Relaxed structures: Fm-3m LiBr(100) on Pm-3m KMgH3(110)

3 cells of LiBr(100) on 2 of KMgH3(110), with [011] along [001]; the film is strained by +3.3% and −2.6% in the plane and −0.1% along its normal. The learned potential PET-MAD placed the film on the substrate, for up to three pairs of terminations. DFT then relaxed up to 6 Å on each side of the interface, with the rest of the substrate held and the rest of the film rigid, and the same atoms of each slab alone.

The interface (21 Br, 42 H, 14 K, 21 Li and 14 Mg atoms), relaxed in r2SCAN+rVV10:
112
Lattice="3.9735 0 0 0 11.2388 0 0 0 51.2" pbc="T T F"
H 1.985 4.112 6.765
H 1.985 9.732 6.765
K 3.972 5.52 7.788
K 3.972 11.139 7.788
H 3.97 2.632 8.113
Mg 1.986 2.913 8.127
H 3.97 8.252 8.113
Mg 1.986 8.532 8.127
H 1.984 1.316 9.304
H 1.984 6.936 9.304
H 1.984 4.159 9.54
H 1.984 9.778 9.54
H 3.972 0.005 10.818
K 3.972 2.779 10.839
Mg 1.986 5.608 10.8
H 3.972 5.625 10.818
K 3.972 8.399 10.839
Mg 1.986 11.227 10.8
H 1.987 1.405 12.22
H 1.987 4.215 12.22
H 1.987 7.024 12.22
H 1.987 9.834 12.22
K 0 0 13.625
H 0 2.81 13.625
Mg 1.987 2.81 13.625
K 0 5.619 13.625
H 0 8.429 13.625
Mg 1.987 8.429 13.625
H 1.987 1.405 15.029
H 1.987 4.215 15.029
H 1.987 7.024 15.029
H 1.987 9.834 15.029
H 0 0 16.434
Mg 1.987 0 16.434
K 0 2.81 16.434
H 0 5.619 16.434
Mg 1.987 5.619 16.434
K 0 8.429 16.434
H 1.987 1.405 17.839
H 1.987 4.215 17.839
H 1.987 7.024 17.839
H 1.987 9.834 17.839
K 0 0 19.244
H 0 2.81 19.244
Mg 1.987 2.81 19.244
K 0 5.619 19.244
H 0 8.429 19.244
Mg 1.987 8.429 19.244
H 1.986 4.223 20.604
H 1.986 7.033 20.648
H 1.986 9.849 20.637
H 1.986 1.424 20.701
K 3.973 2.788 22.049
Mg 1.986 5.6 22.024
H 3.973 5.617 22.014
K 3.972 8.42 21.979
Mg 1.986 0.008 22.11
H 3.973 0.019 22.082
H 1.985 4.161 23.302
H 1.986 9.811 23.37
H 1.986 6.908 23.497
H 1.986 1.316 23.685
H 3.973 8.296 24.588
Mg 1.986 8.434 24.654
H 3.972 2.752 24.781
Mg 1.986 2.988 24.793
K 3.972 5.587 24.93
K 3.973 11.064 25.154
H 1.986 4.369 26.014
H 1.987 9.394 26.162
Li 1.984 4.701 27.92
Br 0.002 6.735 27.907
Li 1.989 8.723 27.951
Br 0.001 2.827 28.134
Br 0 10.55 28.314
Li 1.988 1.093 28.598
Li 3.973 6.7 30.746
Br 1.987 4.835 30.772
Br 1.987 8.547 30.838
Li 0 3.008 30.888
Br 1.987 1.1 31.035
Li 0.001 10.379 30.958
Li 1.988 1.083 33.613
Br 0.001 2.956 33.613
Li 1.988 4.829 33.613
Br 0.001 6.703 33.613
Li 1.988 8.576 33.613
Br 0.001 10.449 33.613
Br 1.988 1.083 36.332
Li 0.001 2.956 36.332
Br 1.988 4.829 36.332
Li 0.001 6.703 36.332
Br 1.988 8.576 36.332
Li 0.001 10.449 36.332
Li 1.988 1.083 39.052
Br 0.001 2.956 39.052
Li 1.988 4.829 39.052
Br 0.001 6.703 39.052
Li 1.988 8.576 39.052
Br 0.001 10.449 39.052
Br 1.989 1.081 41.727
Br 1.989 4.827 41.727
Br 1.989 8.573 41.727
Li 0.013 2.964 41.81
Li 0.013 6.711 41.81
Li 0.013 10.457 41.81
Li 1.988 1.085 44.285
Li 1.988 4.831 44.285
Li 1.988 8.577 44.285
Br 0.001 2.953 44.516
Br 0.001 6.699 44.516
Br 0.001 10.445 44.516

The strained slab of Fm-3m LiBr(100) alone (21 Br and 21 Li atoms), relaxed in r2SCAN+rVV10:
42
Lattice="3.9735 0 0 0 11.2388 0 0 0 30.24" pbc="T T F"
Br 0 2.953 6.937
Br 0 6.699 6.937
Br 0 10.446 6.937
Li 1.986 1.082 7.168
Li 1.986 4.829 7.168
Li 1.986 8.575 7.168
Li 3.971 2.959 9.643
Li 3.971 6.705 9.643
Li 3.971 10.452 9.643
Br 1.985 1.083 9.726
Br 1.985 4.829 9.726
Br 1.985 8.575 9.726
Li 1.985 1.085 12.4
Br 3.971 2.958 12.4
Li 1.985 4.831 12.4
Br 3.971 6.704 12.4
Li 1.985 8.577 12.4
Br 3.971 10.45 12.4
Br 1.985 1.085 15.12
Li 3.971 2.958 15.12
Br 1.985 4.831 15.12
Li 3.971 6.704 15.12
Br 1.985 8.577 15.12
Li 3.971 10.45 15.12
Li 1.985 1.085 17.839
Br 3.971 2.958 17.839
Li 1.985 4.831 17.839
Br 3.971 6.704 17.839
Li 1.985 8.577 17.839
Br 3.971 10.45 17.839
Br 1.986 1.082 20.514
Br 1.986 4.828 20.514
Br 1.986 8.575 20.514
Li 0.011 2.966 20.597
Li 0.011 6.712 20.597
Li 0.011 10.458 20.597
Li 1.985 1.086 23.072
Li 1.985 4.832 23.072
Li 1.985 8.578 23.072
Br 3.972 2.954 23.303
Br 3.972 6.7 23.303
Br 3.972 10.447 23.303
